Relaxed surfaces of Ru7IrO16 (Immm)

Miller indices refer to the conventional cell with roughly a = 6.4 Å, b = 6.4 Å, c = 12.6 Å. A slab's termination, or an adsorbate's site, needn't be the most stable one. Unless it was free, the lattice is the bulk crystal's, which may come from another functional.

A (010) slab with CH3 added as an adsorbate (CH3Ir3O48Ru21), relaxed in RPBE with the first 44 atoms held:
76
Lattice="6.4456 0 0 0 12.5748 0 0 0 23.3764" pbc="T T F"
O 0 4.706 5.97
O 0 7.869 5.97
O 0 1.577 6.055
O 0 10.998 6.055
Ru 0 0 7.132
O 2.005 0 7.149
O 4.44 0 7.149
Ru 0 3.167 7.113
Ru 0 9.408 7.113
O 1.999 3.146 7.153
O 4.447 3.146 7.153
Ir 0 6.287 7.169
O 1.989 6.287 7.181
O 4.456 6.287 7.181
O 1.999 9.429 7.153
O 4.447 9.429 7.153
Ru 3.223 1.571 7.298
Ru 3.223 4.709 7.313
Ru 3.223 7.866 7.313
Ru 3.223 11.004 7.298
O 0 1.56 8.474
O 0 4.686 8.461
O 0 7.889 8.461
O 0 11.014 8.474
O 3.223 1.581 9.198
O 3.223 4.714 9.2
O 3.223 7.861 9.2
O 3.223 10.994 9.198
O 1.238 0 10.438
Ir 3.223 0 10.438
O 5.208 0 10.438
Ru 0 1.576 10.438
O 1.246 3.142 10.438
O 5.2 3.142 10.438
Ru 3.223 3.151 10.438
Ru 0 4.715 10.438
O 1.247 6.287 10.438
Ru 3.223 6.287 10.438
O 5.199 6.287 10.438
Ru 0 7.859 10.438
O 1.246 9.433 10.438
Ru 3.223 9.424 10.438
O 5.2 9.433 10.438
Ru 0 10.999 10.438
O 3.221 1.579 11.679
O 3.222 4.714 11.676
O 3.221 7.864 11.677
O 3.221 10.995 11.674
O 0.006 1.584 12.426
O 0.005 4.688 12.405
O 0.006 7.877 12.428
O 0.003 11.014 12.417
Ru 3.227 1.569 13.581
Ru 3.228 4.711 13.564
Ru 3.227 7.873 13.567
Ru 3.232 11.007 13.568
Ru 0.003 0.012 13.719
O 4.458 0.001 13.711
O 2.007 3.151 13.735
O 4.447 3.15 13.724
Ir 0.005 6.28 13.7
O 1.996 6.286 13.705
O 4.459 6.287 13.694
Ru 0.002 9.411 13.732
O 1.989 9.442 13.726
O 4.464 9.434 13.707
O 1.996 12.568 13.73
Ru 0.005 3.171 13.759
O 6.442 1.585 14.796
O 6.441 4.707 14.915
O 6.437 7.86 14.866
O 6.388 11.002 15.079
C 0.431 11.003 16.419
H 1.535 11.029 16.45
H 0.087 10.091 16.928
H 0.045 11.89 16.945

A (010) slab with CH3 added as an adsorbate (CH3Ir3O48Ru21), relaxed in RPBE with the first 44 atoms held:
76
Lattice="6.4456 0 0 0 12.5748 0 0 0 23.3764" pbc="T T F"
O 0 4.706 5.97
O 0 7.869 5.97
O 0 1.577 6.055
O 0 10.998 6.055
Ru 0 0 7.132
O 2.005 0 7.149
O 4.44 0 7.149
Ru 0 3.167 7.113
Ru 0 9.408 7.113
O 1.999 3.146 7.153
O 4.447 3.146 7.153
Ir 0 6.287 7.169
O 1.989 6.287 7.181
O 4.456 6.287 7.181
O 1.999 9.429 7.153
O 4.447 9.429 7.153
Ru 3.223 1.571 7.298
Ru 3.223 4.709 7.313
Ru 3.223 7.866 7.313
Ru 3.223 11.004 7.298
O 0 1.56 8.474
O 0 4.686 8.461
O 0 7.889 8.461
O 0 11.014 8.474
O 3.223 1.581 9.198
O 3.223 4.714 9.2
O 3.223 7.861 9.2
O 3.223 10.994 9.198
O 1.238 0 10.438
Ir 3.223 0 10.438
O 5.208 0 10.438
Ru 0 1.576 10.438
O 1.246 3.142 10.438
O 5.2 3.142 10.438
Ru 3.223 3.151 10.438
Ru 0 4.715 10.438
O 1.247 6.287 10.438
Ru 3.223 6.287 10.438
O 5.199 6.287 10.438
Ru 0 7.859 10.438
O 1.246 9.433 10.438
Ru 3.223 9.424 10.438
O 5.2 9.433 10.438
Ru 0 10.999 10.438
O 3.222 1.581 11.676
O 3.221 4.716 11.676
O 3.221 7.859 11.675
O 3.22 10.993 11.678
O 0.004 1.566 12.399
O 0.01 4.699 12.419
O 0.003 7.881 12.429
O 0.008 11.026 12.417
Ru 3.229 1.572 13.574
Ru 3.228 4.708 13.564
Ru 3.233 7.868 13.562
Ru 3.227 11.005 13.58
O 2.01 0.007 13.738
O 4.445 0.006 13.726
Ru 0.008 3.144 13.747
O 2.002 3.141 13.723
O 4.456 3.142 13.711
Ir 0.003 6.257 13.702
O 1.995 6.289 13.725
O 4.461 6.282 13.702
O 1.991 9.427 13.725
O 4.463 9.438 13.702
Ru 0.002 9.471 13.706
Ru 0.006 0.021 13.754
O 6.438 11.028 14.825
O 6.443 1.575 14.858
O 6.439 4.686 14.888
O 6.36 7.846 15.036
H 1.568 7.759 16.338
C 0.465 7.79 16.355
H 0.094 6.89 16.866
H 0.144 8.687 16.906

A (010) slab with N added as an adsorbate (Ir3NO48Ru21), relaxed in RPBE with the first 44 atoms held:
73
Lattice="6.4456 0 0 0 12.5748 0 0 0 23.3764" pbc="T T F"
O 0 4.706 5.97
O 0 7.869 5.97
O 0 1.577 6.055
O 0 10.998 6.055
Ru 0 0 7.132
O 2.005 0 7.149
O 4.44 0 7.149
Ru 0 3.167 7.113
Ru 0 9.408 7.113
O 1.999 3.146 7.153
O 4.447 3.146 7.153
Ir 0 6.287 7.169
O 1.989 6.287 7.181
O 4.456 6.287 7.181
O 1.999 9.429 7.153
O 4.447 9.429 7.153
Ru 3.223 1.571 7.298
Ru 3.223 4.709 7.313
Ru 3.223 7.866 7.313
Ru 3.223 11.004 7.298
O 0 1.56 8.474
O 0 4.686 8.461
O 0 7.889 8.461
O 0 11.014 8.474
O 3.223 1.581 9.198
O 3.223 4.714 9.2
O 3.223 7.861 9.2
O 3.223 10.994 9.198
O 1.238 0 10.438
Ir 3.223 0 10.438
O 5.208 0 10.438
Ru 0 1.576 10.438
O 1.246 3.142 10.438
O 5.2 3.142 10.438
Ru 3.223 3.151 10.438
Ru 0 4.715 10.438
O 1.247 6.287 10.438
Ru 3.223 6.287 10.438
O 5.199 6.287 10.438
Ru 0 7.859 10.438
O 1.246 9.433 10.438
Ru 3.223 9.424 10.438
O 5.2 9.433 10.438
Ru 0 10.999 10.438
O 3.223 1.579 11.671
O 3.223 4.712 11.677
O 3.223 7.861 11.669
O 3.223 10.995 11.66
O 0 1.558 12.398
O 0 4.684 12.416
O 0 7.89 12.411
O 0 11.015 12.395
Ru 3.223 7.877 13.541
Ru 3.223 1.553 13.553
Ru 3.223 4.705 13.564
O 1.992 0.001 13.738
O 4.454 0.001 13.738
O 2.006 3.136 13.712
O 4.44 3.136 13.712
Ir 0 6.291 13.705
O 1.995 6.293 13.687
O 4.451 6.293 13.687
O 1.987 9.42 13.736
O 4.459 9.42 13.736
Ru 0 12.557 13.731
Ru 0 3.157 13.765
Ru 0 9.418 13.754
Ru 3.223 11.001 14.142
O 0 1.566 14.808
O 0 10.996 14.836
O 0 4.702 14.896
O 0 7.876 14.897
N 3.223 10.996 15.759
